Relaxed structures from a DFT study of ClF3 adsorbed on hydroxylated monoclinic ZrO2(-111), with 4.5 bridging OH per nm²

They can include metastable forms and reference structures, such as a clean host or a free molecule. Learned potentials proposed many of the starting structures, and made any amorphous part.

A slab (ClF3H12O78Zr36), relaxed in r2SCAN+rVV10 with the first 45 atoms held:
130
Lattice="11.9703 0 0 -4.9808 11.1149 0 0 0 31" pbc="T T F"
H 0.136 2.003 5.001
H 6.455 5.707 5.001
H 0.808 9.414 5
H 7.439 2.711 5.131
H 1.79 6.416 5.131
H -3.862 10.115 5.135
O -0.314 2.757 5.399
O 6.005 6.461 5.4
O 0.357 10.167 5.4
O 7.946 3.331 5.665
O 2.297 7.037 5.664
O -3.355 10.739 5.665
O 10.665 0.424 6.316
O 5.014 4.129 6.315
O -0.636 7.834 6.316
O 4.149 0.677 6.63
O 8.146 0.699 6.563
Zr 9.684 2.355 6.648
O -1.501 4.382 6.631
O 2.496 4.404 6.561
Zr 4.033 6.059 6.648
O -3.155 8.109 6.562
O 4.819 8.087 6.63
Zr -1.617 9.764 6.647
Zr 3.741 2.632 7.046
Zr -1.91 6.337 7.046
Zr 4.411 10.042 7.046
Zr 6.226 0.108 7.101
Zr 0.575 3.813 7.1
Zr 6.894 7.518 7.101
O 1.75 2.014 7.175
O 8.07 5.719 7.178
O 2.42 9.424 7.178
Zr 0.501 0.4 7.405
Zr 6.821 4.106 7.405
Zr 1.17 7.811 7.405
O 5.89 2.14 7.743
O 0.24 5.845 7.743
O 6.559 9.55 7.743
O -0.659 2.231 8.026
O 5.661 5.936 8.027
O 0.011 9.641 8.027
O 8.57 3.07 8.241
O 2.919 6.775 8.241
O -2.731 10.48 8.24
O 3.801 3.012 8.984
O -1.853 6.73 8.983
O 4.469 10.428 8.998
O 6.7 0.194 9.329
O 1.031 3.895 9.306
O 7.349 7.619 9.322
O 0.243 0.316 9.544
O 6.561 4.02 9.547
O 0.913 7.729 9.549
Zr 5.573 2.025 9.842
Zr -0.093 5.734 9.839
Zr 6.217 9.459 9.873
O 4.251 0.463 9.991
O -1.41 4.173 9.996
O 4.908 7.873 10.006
Zr -0.286 2.34 10.168
Zr 6.032 6.055 10.165
Zr 0.397 9.755 10.175
Zr -2.674 10.974 10.249
Zr 8.616 3.567 10.26
Zr 2.966 7.255 10.261
O 9.742 1.735 10.423
O 4.096 5.422 10.428
O -1.552 9.14 10.429
Zr 8.455 0.148 10.619
Zr 2.768 3.855 10.571
Zr -2.88 7.574 10.571
O 1.772 1.873 10.879
O 8.074 5.605 10.88
O 2.466 9.277 10.894
O 7.313 1.991 11.118
O 1.636 5.683 11.094
O -3.982 9.415 11.124
O 4.525 2.857 11.431
O -1.132 6.573 11.434
O 5.234 10.29 11.487
O -0.213 2.86 12.186
O 6.09 6.608 12.21
O 0.474 10.273 12.188
O 8.99 3.716 12.377
O 3.317 7.303 12.381
O -2.267 11.098 12.386
O 8.098 0.047 12.739
O 2.442 3.755 12.671
O -3.204 7.484 12.694
Zr 1.514 1.788 13.024
Zr 7.839 5.503 13.031
Zr 2.224 9.167 13.018
O 0.288 0.144 13.24
O 6.566 3.893 13.178
O 0.923 7.59 13.215
Zr 7.752 2.117 13.3
Zr 2.073 5.778 13.308
Zr -3.403 9.522 13.292
Zr 4.586 3.261 13.362
Zr -1.059 6.976 13.365
Zr 5.256 10.767 13.495
O 9.824 1.602 13.667
O -1.416 8.955 13.74
Zr -1.359 3.586 13.769
O 0.159 5.212 13.84
O 4.149 5.206 13.819
Zr 4.922 7.146 13.804
Zr -0.622 10.997 13.788
O 5.835 1.516 13.868
O 4.069 9.088 14.008
O 3.319 1.786 14.113
O -2.344 5.496 14.123
O 6.657 8.893 14.163
O 0.366 2.568 14.731
O 6.66 6.173 14.746
O 1.1 9.969 14.749
O 8.637 3.156 14.997
O 2.928 6.836 15.017
O -2.538 10.576 15.01
H 1.614 10.524 15.346
H 1.998 0.196 15.446
H 0.849 3.05 15.41
H 7.175 6.697 15.376
H 2.469 7.571 15.44
H 8.195 3.879 15.455
F 5.462 10.828 15.631
Cl 6.737 9.314 16.02
F 7.928 8.058 16.244
F 6.807 9.666 17.74

A slab (ClF3H12O78Zr36), relaxed in r2SCAN+rVV10 with the first 45 atoms held:
130
Lattice="11.9703 0 0 -4.9808 11.1149 0 0 0 31" pbc="T T F"
H 0.136 2.003 5.001
H 6.455 5.707 5.001
H 0.808 9.414 5
H 7.439 2.711 5.131
H 1.79 6.416 5.131
H -3.862 10.115 5.135
O -0.314 2.757 5.399
O 6.005 6.461 5.4
O 0.357 10.167 5.4
O 7.946 3.331 5.665
O 2.297 7.037 5.664
O -3.355 10.739 5.665
O 10.665 0.424 6.316
O 5.014 4.129 6.315
O -0.636 7.834 6.316
O 4.149 0.677 6.63
O 8.146 0.699 6.563
Zr 9.684 2.355 6.648
O -1.501 4.382 6.631
O 2.496 4.404 6.561
Zr 4.033 6.059 6.648
O -3.155 8.109 6.562
O 4.819 8.087 6.63
Zr -1.617 9.764 6.647
Zr 3.741 2.632 7.046
Zr -1.91 6.337 7.046
Zr 4.411 10.042 7.046
Zr 6.226 0.108 7.101
Zr 0.575 3.813 7.1
Zr 6.894 7.518 7.101
O 1.75 2.014 7.175
O 8.07 5.719 7.178
O 2.42 9.424 7.178
Zr 0.501 0.4 7.405
Zr 6.821 4.106 7.405
Zr 1.17 7.811 7.405
O 5.89 2.14 7.743
O 0.24 5.845 7.743
O 6.559 9.55 7.743
O -0.659 2.231 8.026
O 5.661 5.936 8.027
O 0.011 9.641 8.027
O 8.57 3.07 8.241
O 2.919 6.775 8.241
O -2.731 10.48 8.24
O 3.804 3.029 8.975
O -1.859 6.709 8.989
O 4.472 10.437 8.989
O 6.687 0.194 9.315
O 1.027 3.903 9.311
O 7.353 7.603 9.315
O 0.237 0.308 9.548
O 6.561 4.023 9.541
O 0.912 7.728 9.546
Zr 5.564 2.031 9.839
Zr -0.088 5.736 9.839
Zr 6.229 9.443 9.851
O 4.246 0.459 9.994
O -1.399 4.167 10.037
O 4.914 7.876 10.004
Zr -0.276 2.337 10.177
Zr 6.032 6.042 10.162
Zr 0.388 9.753 10.168
Zr 8.623 3.561 10.279
Zr 2.969 7.269 10.261
Zr -2.678 10.958 10.255
O 4.093 5.435 10.426
O -1.558 9.126 10.415
O 9.751 1.738 10.454
Zr 8.427 0.167 10.585
Zr 2.771 3.865 10.565
Zr -2.883 7.562 10.587
O 1.788 1.872 10.847
O 8.082 5.577 10.889
O 2.455 9.296 10.881
O 7.313 2.007 11.084
O 1.651 5.706 11.102
O -3.997 9.386 11.117
O 4.5 2.854 11.411
O -1.116 6.589 11.433
O 5.206 10.293 11.45
O -0.195 2.798 12.219
O 6.088 6.563 12.198
O 0.458 10.258 12.186
O 3.342 7.377 12.393
O -2.295 11.062 12.379
O 9.027 3.732 12.494
O 8.117 0.074 12.695
O 2.446 3.754 12.665
O -3.194 7.423 12.705
Zr 1.566 1.751 12.998
Zr 7.761 5.488 13.025
Zr 2.206 9.214 13.02
O 6.522 3.899 13.067
O 0.268 0.152 13.21
O 0.936 7.609 13.222
Zr 7.719 2.105 13.34
Zr 4.561 3.271 13.343
Zr 2.108 5.793 13.311
Zr -3.545 9.481 13.335
Zr -1.024 7.003 13.351
Zr 5.271 10.698 13.39
O 5.798 1.506 13.797
O 0.156 5.226 13.787
O 4.166 5.231 13.785
Zr 4.948 7.266 13.799
O -1.445 8.936 13.759
Zr -0.675 10.967 13.776
O 9.827 1.56 13.9
Zr -1.263 3.471 13.853
O 6.499 8.904 13.867
O 3.326 1.758 14.11
O 3.994 9.194 14.117
O -2.383 5.507 14.291
O 0.513 2.481 14.693
O 1.068 9.991 14.748
O 6.655 6.235 14.758
O 2.978 6.863 15.012
O -2.651 10.548 15.004
O 8.12 3.019 15.12
H 7.19 6.78 15.35
H 1.572 10.56 15.338
H 1.875 0.172 15.425
H 2.521 7.598 15.437
H 0.829 2.868 15.512
H 7.506 3.621 15.551
F -1.233 3.866 15.968
F -2.996 7.176 16.127
Cl -2.202 5.634 16.176
F -2.037 5.762 17.904

A slab (ClF3H12O78Zr36), relaxed in r2SCAN+rVV10 with the first 45 atoms held:
130
Lattice="11.9703 0 0 -4.9808 11.1149 0 0 0 31" pbc="T T F"
H 0.136 2.003 5.001
H 6.455 5.707 5.001
H 0.808 9.414 5
H 7.439 2.711 5.131
H 1.79 6.416 5.131
H -3.862 10.115 5.135
O -0.314 2.757 5.399
O 6.005 6.461 5.4
O 0.357 10.167 5.4
O 7.946 3.331 5.665
O 2.297 7.037 5.664
O -3.355 10.739 5.665
O 10.665 0.424 6.316
O 5.014 4.129 6.315
O -0.636 7.834 6.316
O 4.149 0.677 6.63
O 8.146 0.699 6.563
Zr 9.684 2.355 6.648
O -1.501 4.382 6.631
O 2.496 4.404 6.561
Zr 4.033 6.059 6.648
O -3.155 8.109 6.562
O 4.819 8.087 6.63
Zr -1.617 9.764 6.647
Zr 3.741 2.632 7.046
Zr -1.91 6.337 7.046
Zr 4.411 10.042 7.046
Zr 6.226 0.108 7.101
Zr 0.575 3.813 7.1
Zr 6.894 7.518 7.101
O 1.75 2.014 7.175
O 8.07 5.719 7.178
O 2.42 9.424 7.178
Zr 0.501 0.4 7.405
Zr 6.821 4.106 7.405
Zr 1.17 7.811 7.405
O 5.89 2.14 7.743
O 0.24 5.845 7.743
O 6.559 9.55 7.743
O -0.659 2.231 8.026
O 5.661 5.936 8.027
O 0.011 9.641 8.027
O 8.57 3.07 8.241
O 2.919 6.775 8.241
O -2.731 10.48 8.24
O 3.802 3.019 8.996
O -1.863 6.712 8.978
O 4.464 10.41 8.992
O 6.683 0.179 9.334
O 1.042 3.894 9.322
O 7.341 7.61 9.302
O 0.246 0.319 9.546
O 6.561 4.019 9.54
O 0.92 7.724 9.545
Zr -0.089 5.731 9.841
Zr 6.226 9.442 9.842
Zr 5.545 2.04 9.881
O 4.251 0.46 10.033
O -1.399 4.175 10.041
O 4.907 7.877 10.041
Zr 6.05 6.033 10.134
Zr -0.27 2.34 10.167
Zr 8.623 3.549 10.248
Zr 0.388 9.74 10.174
Zr 2.967 7.248 10.286
Zr -2.681 10.975 10.258
O 9.735 1.718 10.396
O -1.575 9.155 10.388
O 4.107 5.441 10.457
Zr 8.421 0.151 10.587
Zr 2.818 3.846 10.62
Zr -2.88 7.585 10.565
O 1.793 1.887 10.905
O 8.102 5.581 10.862
O 2.45 9.255 10.922
O 7.313 1.99 11.104
O 1.645 5.686 11.104
O -4.007 9.411 11.107
O -1.104 6.695 11.393
O 4.56 2.876 11.484
O 5.218 10.302 11.453
O 6.124 6.577 12.145
O -0.252 2.721 12.184
O 0.426 10.155 12.215
O 8.979 3.663 12.38
O -2.334 11.062 12.395
O 3.27 7.34 12.52
O 8.075 0.034 12.692
O 2.551 3.778 12.737
O -3.227 7.45 12.674
Zr 1.491 1.789 13.044
Zr 7.849 5.464 13.011
Zr 2.165 9.168 13.073
O 6.553 3.886 13.182
Zr 7.736 2.083 13.292
Zr 1.896 5.726 13.343
Zr -3.498 9.514 13.318
O 0.272 0.188 13.37
O -0.038 5.121 13.37
Zr -1.14 6.952 13.351
Zr 5.246 10.713 13.383
O 0.902 7.548 13.516
Zr 4.618 3.176 13.561
O 5.809 1.454 13.749
Zr 5.145 7.421 13.668
O -1.487 8.932 13.745
O 9.807 1.524 13.769
Zr -1.389 3.539 13.769
O 6.512 8.925 13.77
Zr -0.698 10.926 13.804
O 4.054 5.416 14.01
O 3.303 1.698 14.131
O 3.993 9.188 14.143
O -2.377 5.473 14.151
O 0.401 2.711 14.724
O 6.693 6.272 14.688
O 1.04 10.013 14.774
O 8.593 3.118 14.998
O -2.609 10.512 15.048
H 0.927 3.419 15.147
F 1.767 5.03 15.223
O 3.993 6.252 15.21
H 6.355 5.565 15.255
H 1.529 10.517 15.43
H 1.942 0.151 15.468
F 5.183 3.609 15.538
H 8.136 3.815 15.48
H 3.933 5.6 15.963
Cl 4.038 4.094 17.352
F 3.15 4.585 18.68

A slab (ClF3H12O78Zr36), relaxed in r2SCAN+rVV10 with the first 45 atoms held:
130
Lattice="11.9703 0 0 -4.9808 11.1149 0 0 0 31" pbc="T T F"
H 0.136 2.003 5.001
H 6.455 5.707 5.001
H 0.808 9.414 5
H 7.439 2.711 5.131
H 1.79 6.416 5.131
H -3.862 10.115 5.135
O -0.314 2.757 5.399
O 6.005 6.461 5.4
O 0.357 10.167 5.4
O 7.946 3.331 5.665
O 2.297 7.037 5.664
O -3.355 10.739 5.665
O 10.665 0.424 6.316
O 5.014 4.129 6.315
O -0.636 7.834 6.316
O 4.149 0.677 6.63
O 8.146 0.699 6.563
Zr 9.684 2.355 6.648
O -1.501 4.382 6.631
O 2.496 4.404 6.561
Zr 4.033 6.059 6.648
O -3.155 8.109 6.562
O 4.819 8.087 6.63
Zr -1.617 9.764 6.647
Zr 3.741 2.632 7.046
Zr -1.91 6.337 7.046
Zr 4.411 10.042 7.046
Zr 6.226 0.108 7.101
Zr 0.575 3.813 7.1
Zr 6.894 7.518 7.101
O 1.75 2.014 7.175
O 8.07 5.719 7.178
O 2.42 9.424 7.178
Zr 0.501 0.4 7.405
Zr 6.821 4.106 7.405
Zr 1.17 7.811 7.405
O 5.89 2.14 7.743
O 0.24 5.845 7.743
O 6.559 9.55 7.743
O -0.659 2.231 8.026
O 5.661 5.936 8.027
O 0.011 9.641 8.027
O 8.57 3.07 8.241
O 2.919 6.775 8.241
O -2.731 10.48 8.24
O 3.79 3.007 8.975
O -1.861 6.697 8.992
O 4.466 10.433 8.995
O 6.692 0.186 9.321
O 1.018 3.901 9.301
O 7.355 7.583 9.34
O 0.241 0.317 9.54
O 6.572 4.019 9.543
O 0.918 7.734 9.547
Zr 5.569 2.023 9.841
Zr -0.095 5.738 9.839
Zr 6.209 9.453 9.885
O 4.251 0.47 10.035
O 4.92 7.869 10.026
Zr -0.269 2.33 10.145
O -1.406 4.167 10.074
Zr 6.041 6.031 10.172
Zr 0.398 9.755 10.168
Zr -2.68 10.962 10.246
Zr 8.617 3.525 10.286
Zr 2.971 7.271 10.254
O 9.759 1.731 10.439
O 4.078 5.448 10.383
O -1.567 9.13 10.395
Zr 8.469 0.146 10.624
Zr 2.774 3.88 10.556
Zr -2.879 7.566 10.588
O 1.778 1.88 10.864
O 8.113 5.525 10.941
O 2.463 9.305 10.912
O 7.301 1.981 11.098
O 1.638 5.702 11.097
O -3.99 9.411 11.102
O 4.547 2.978 11.388
O -1.096 6.611 11.443
O 5.218 10.289 11.476
O -0.226 2.813 12.191
O 6.081 6.456 12.203
O 0.418 10.155 12.186
O 3.313 7.334 12.376
O -2.318 11.081 12.381
O 8.951 3.563 12.571
O 2.43 3.752 12.657
O -3.221 7.456 12.682
O 8.214 0.108 12.77
Zr 1.533 1.76 13.01
Zr 2.16 9.194 13.035
Zr 7.813 5.463 13.07
O 0.233 0.185 13.232
Zr 4.529 3.252 13.34
Zr 2.153 5.806 13.302
O 0.943 7.606 13.344
Zr -3.569 9.499 13.299
O 5.639 1.427 13.41
Zr 7.587 2.02 13.398
Zr -1.071 7.025 13.369
O 6.563 3.854 13.472
Zr 5.281 10.605 13.567
Zr -1.181 3.722 13.71
O 4.168 5.224 13.749
O 6.483 8.855 13.733
O 0.186 5.249 13.8
Zr 4.954 7.227 13.786
O -1.488 8.946 13.78
Zr -0.719 10.963 13.77
O -2.329 5.503 14.11
O 3.959 9.085 14.066
O 3.278 1.787 14.157
O 9.854 1.679 14.251
O 0.491 2.657 14.681
O 1.077 10.12 14.733
O 6.694 6.309 14.766
O 3.024 6.803 15.038
O -2.713 10.541 15
H 1.591 10.786 15.218
F 7.421 1.592 15.317
H 0.985 3.024 15.418
H 7.182 6.867 15.38
H 1.779 0.123 15.451
H 2.591 7.558 15.452
F 5.532 10.684 15.611
O 9.864 3.399 15.835
Cl 10.105 1.696 16.017
H 10.037 3.682 16.757
F 10.348 2.205 17.809
